Relaxed structures: P-3m1 SrZn2P2(0001) on Pnma MoO3(100)

2 cells of SrZn2P2(0001) on 2 of MoO3(100), with [11-20] along [001]; the film is strained by +4.7% and −4.1% in the plane and +0.1% along its normal. The learned potential PET-MAD placed the film on the substrate, for up to three pairs of terminations. DFT then relaxed up to 6 Å on each side of the interface, with the rest of the substrate held and the rest of the film rigid, and the same atoms of each slab alone.

The interface (12 Mo, 36 O, 16 P, 8 Sr and 16 Zn atoms), relaxed in r2SCAN+rVV10:
88
Lattice="0 3.9015 0 -7.3737 0 0 0 0 61.44" pbc="T T F"
O -6.455 0.112 6.694
O -2.768 0.112 6.694
Mo -6.454 0.282 8.35
Mo -2.768 0.282 8.35
O -6.456 2.015 8.567
O -2.769 2.015 8.567
O -4.612 3.886 8.891
O -0.925 3.886 8.891
O -6.456 0.001 10.728
O -2.769 0.001 10.728
O -4.614 1.88 11.028
O -0.927 1.88 11.028
Mo -4.61 3.609 11.256
Mo -0.923 3.609 11.256
O -4.609 3.767 12.921
O -0.922 3.767 12.921
O -6.452 1.817 13.515
O -2.765 1.817 13.515
Mo -6.452 1.651 15.181
Mo -2.765 1.651 15.181
O -6.452 3.819 15.404
O -2.765 3.819 15.404
O -4.609 1.95 15.712
O -0.922 1.95 15.712
O -6.452 1.951 17.532
O -2.765 1.951 17.532
O -4.609 0.082 17.84
O -0.922 0.082 17.84
Mo -4.609 2.25 18.063
Mo -0.922 2.25 18.063
O -4.609 2.085 19.729
O -0.922 2.085 19.729
O -6.452 0.134 20.324
O -2.765 0.134 20.324
Mo -6.447 0.303 21.985
Mo -2.763 0.303 21.985
O -6.443 2.038 22.204
O -2.764 2.038 22.204
O -4.604 0.011 22.532
O -0.917 0.053 22.534
O -6.444 0.023 24.344
O -2.761 0.025 24.347
O -4.605 1.895 24.665
O -0.919 2.023 24.683
Mo -0.913 0.258 24.873
Mo -4.601 3.65 24.856
O -0.906 0.156 26.575
O -4.598 3.751 26.558
Zn -1.141 0.934 28.544
Zn -4.828 3.008 28.536
P -6.114 1.059 29.137
P -2.428 2.882 29.142
Sr -3.692 0.971 31.074
Sr -0.003 2.97 31.074
P -1.266 1 33.093
P -4.953 2.943 33.093
Zn -6.224 0.996 33.743
Zn -2.537 2.947 33.743
Zn -1.233 0.993 35.569
Zn -4.92 2.944 35.569
P -6.176 0.994 36.247
P -2.489 2.945 36.247
Sr -3.729 0.995 38.199
Sr -0.042 2.945 38.199
P -1.28 0.996 40.153
P -4.967 2.947 40.153
Zn -6.224 0.996 40.828
Zn -2.537 2.947 40.828
Zn -1.233 0.993 42.655
Zn -4.92 2.944 42.655
P -6.176 0.994 43.332
P -2.489 2.945 43.332
Sr -3.729 0.995 45.284
Sr -0.042 2.945 45.284
P -1.28 0.996 47.238
P -4.967 2.947 47.238
Zn -6.224 0.996 47.913
Zn -2.537 2.947 47.913
Zn -1.233 0.993 49.74
Zn -4.92 2.944 49.74
P -6.193 0.994 50.41
P -2.506 2.945 50.41
Sr -3.783 0.994 52.345
Sr -0.096 2.945 52.345
P -1.318 0.994 54.416
P -5.005 2.945 54.416
Zn -6.273 0.994 54.767
Zn -2.586 2.945 54.767

The strained slab of P-3m1 SrZn2P2(0001) alone (16 P, 8 Sr and 16 Zn atoms), relaxed in r2SCAN+rVV10:
40
Lattice="0 3.9015 0 -7.3737 0 0 0 0 40.32" pbc="T T F"
Zn -1.169 1 7.125
Zn -4.856 2.951 7.125
P -6.111 1 7.468
P -2.423 2.951 7.468
Sr -3.651 1 9.538
Sr -7.338 2.951 9.538
P -1.244 1 11.487
P -4.932 2.951 11.487
Zn -6.196 1.001 12.161
Zn -2.509 2.951 12.161
Zn -1.205 0.998 13.987
Zn -4.892 2.949 13.987
P -6.149 0.999 14.664
P -2.462 2.95 14.664
Sr -3.701 0.999 16.616
Sr -0.015 2.95 16.616
P -1.253 1.001 18.57
P -4.94 2.952 18.57
Zn -6.196 1.001 19.246
Zn -2.509 2.951 19.246
Zn -1.205 0.998 21.072
Zn -4.892 2.949 21.072
P -6.149 0.999 21.75
P -2.462 2.95 21.75
Sr -3.701 0.999 23.701
Sr -0.015 2.95 23.701
P -1.253 1.001 25.655
P -4.94 2.952 25.655
Zn -6.196 1.001 26.331
Zn -2.509 2.951 26.331
Zn -1.205 0.998 28.157
Zn -4.892 2.949 28.157
P -6.165 0.999 28.828
P -2.478 2.949 28.828
Sr -3.756 0.999 30.762
Sr -0.069 2.95 30.762
P -1.291 0.999 32.834
P -4.978 2.949 32.834
Zn -6.246 0.999 33.184
Zn -2.559 2.949 33.184
